Relaxed surfaces of ZnSnSbAs (Cc)

Miller indices refer to the conventional cell with roughly a = 8.7 Å, b = 8.7 Å, c = 7.5 Å, beta = 125.2°. A slab's termination, or an adsorbate's site, needn't be the most stable one. Unless it was free, the lattice is the bulk crystal's, which may come from another functional.

A (10-1) slab (12 As, 12 Sb, 12 Sn and 12 Zn atoms), relaxed in r2SCAN+rVV10 with the first 16 atoms held:
48
Lattice="8.5743 0 0 0 14.868 0 0 0 22.3277" pbc="T T F"
Sn 3.302 2.595 10.637
Sn 0.985 6.312 10.637
Sn 3.302 10.029 10.637
Sn 0.985 13.746 10.637
Zn 7.38 2.471 10.811
Zn 5.482 6.188 10.811
Zn 7.38 9.905 10.811
Zn 5.482 13.622 10.811
As 7.401 0.114 11.507
As 5.461 3.831 11.507
As 7.401 7.548 11.507
As 5.461 11.265 11.507
Sb 0.956 3.711 11.691
Sb 3.332 7.428 11.691
Sb 0.956 11.145 11.691
Sb 3.332 14.862 11.691
Sn 5.389 1.461 6.81
Sn 7.678 5.178 6.85
Sn 5.389 8.895 6.81
Sn 7.678 12.612 6.85
Zn 1.204 1.355 7.898
Zn 3.269 5.043 7.874
Zn 1.204 8.789 7.898
Zn 3.269 12.477 7.874
As 3.258 2.618 8.023
As 1.215 6.364 8.048
As 3.258 10.052 8.023
As 1.215 13.798 8.048
Sb 7.599 2.668 8.238
Sb 5.439 6.372 8.176
Sb 7.599 10.102 8.238
Sb 5.439 13.806 8.176
Sn 4.636 3.536 13.966
Sn 4.636 10.97 13.966
As 2.068 4.454 14.063
Sn 7.027 7.108 14.103
As 2.068 11.888 14.063
Sn 7.027 14.542 14.103
Sb 4.312 0.704 14.388
Zn 1.858 6.913 14.396
Sb 4.312 8.138 14.388
Zn 1.858 14.347 14.396
Zn 0.151 3.059 14.832
Zn 0.151 10.493 14.832
Sb 6.709 4.654 15.527
Sb 6.709 12.088 15.527
As 0.258 0.785 15.588
As 0.258 8.219 15.588

A (010) slab (6 As, 6 Sb, 6 Sn and 6 Zn atoms), relaxed in r2SCAN+rVV10:
24
Lattice="7.4175 0 0 -2.4777 7.0089 0 0 0 25.2303" pbc="T T F"
Sb 6.269 0.829 6.981
As 1.428 4.527 6.994
Sn -0.783 3.518 7.677
Zn 1.466 6.798 7.827
Zn 2.304 3.593 9.116
As 2.526 1.12 9.294
Sn 0.051 0.199 9.449
Sb 4.792 4.402 9.554
Sb 1.159 4.443 11.383
Sn 3.745 0.249 11.48
As 6.238 1.096 11.616
Zn 6.116 3.548 11.711
Zn 7.355 0.044 13.519
As 4.999 4.601 13.614
Sb 2.398 0.938 13.848
Sn 2.506 3.754 13.75
Sb 6.031 0.898 15.676
Sn -1.188 3.703 15.781
As 1.287 4.625 15.937
Zn 3.543 0.089 16.115
Zn 2.705 3.294 17.404
Sn 0.456 0.013 17.553
As 2.667 1.023 18.236
Sb 5.03 4.334 18.25

A (110) slab (6 As, 6 Sb, 6 Sn and 6 Zn atoms), relaxed in r2SCAN+rVV10 with the first 10 atoms held:
24
Lattice="6.0631 0 0 -3.0217 6.7742 0 0 0 29.7308" pbc="T T F"
Sb 2.367 5.112 11.738
Zn 3.709 3.01 12.567
As 2.197 1.121 12.968
Sn 0.556 5.8 13.765
As -0.973 3.768 14.453
Sn 0.674 1.791 15.012
Sb 2.208 6.398 15.955
Zn 3.888 4.446 16.481
Sb 2.367 2.408 17.164
Zn 3.709 0.306 17.993
As 1.975 3.751 7.429
Sn 3.75 1.687 7.874
Zn 3.6 5.303 8.043
As -0.837 6.59 9.137
Sn 0.658 4.424 9.608
Sb -0.991 2.302 10.414
Zn 0.774 0.458 11.057
As -0.876 5.22 18.381
Sn 0.56 3.184 19.167
As 5.164 1.099 19.87
Sn -2.26 5.828 20.543
Zn 3.404 1.349 21.525
Sb 1.921 3.898 21.539
Sb -0.252 5.829 22.607

A (11-1) slab (6 As, 6 Sb, 6 Sn and 6 Zn atoms), relaxed in r2SCAN+rVV10 with the first 11 atoms held:
24
Lattice="6.0631 0 0 -3.0213 6.7832 0 0 0 29.8609" pbc="T T F"
Sb -0.833 3.09 11.882
Zn 3.709 5.13 12.559
As 2.048 0.311 13.085
Zn 0.846 2.341 13.759
As 2.197 4.318 14.312
Sn 0.674 6.356 15.002
Sb -0.674 1.664 15.8
Sn 3.578 3.698 16.466
Sb -0.833 5.809 17.302
Zn 0.668 1.066 17.979
As 2.049 3.03 18.505
As -0.611 4.406 7.3
Zn 3.802 2.895 7.909
Zn -1.846 6.075 8.534
As 2.119 1.571 8.878
Sn 0.589 3.667 9.542
Sb 2.355 5.727 10.325
Sn 3.57 0.986 11.065
Zn 0.873 5.062 19.186
As 5.232 0.24 19.761
Sn 3.671 2.307 20.467
Sb -0.457 4.226 21.283
Sn -2.667 6.468 22.148
Sb 1.541 2.411 22.473

A (31-1) slab (8 As, 8 Sb, 8 Sn and 8 Zn atoms), relaxed in r2SCAN+rVV10 with the first 13 atoms held:
32
Lattice="7.4256 0 0 -0.0081 11.3375 0 0 0 24.7491" pbc="T T F"
Zn 4.257 9.812 10.659
As 1.914 10.536 10.722
Zn 3.165 5.578 11.245
Sb 0.683 6.389 11.581
Sn 1.91 1.637 11.72
Sb 6.741 2.516 12.314
Sn 0.569 9.057 12.435
As 5.514 9.881 12.77
Zn 6.74 4.955 13.306
As 4.397 5.679 13.369
Zn 5.649 0.721 13.892
Sb 3.166 1.533 14.228
Sn 4.385 8.118 14.367
Sn 3.172 8.452 7.229
As 0.544 8.253 7.388
As 6.69 4.15 7.916
Sb 5.295 11.172 8.612
Zn 1.368 3.666 8.776
Zn 0.225 10.131 8.922
Sn 6.842 6.58 9.066
Sb 4.192 7.333 9.632
Sn 5.646 2.402 9.674
As 3.193 3.362 10.205
Sb 1.746 9.089 15.003
Sn 3.191 4.214 15.105
Zn 1.21 0.331 15.417
As 0.719 5.021 15.381
Zn 0.175 7.27 16.019
As 6.487 0.767 16.31
Sn 6.593 3.3 16.468
Sb 5.28 7.621 17.07
Sb 4.51 4.892 17.55
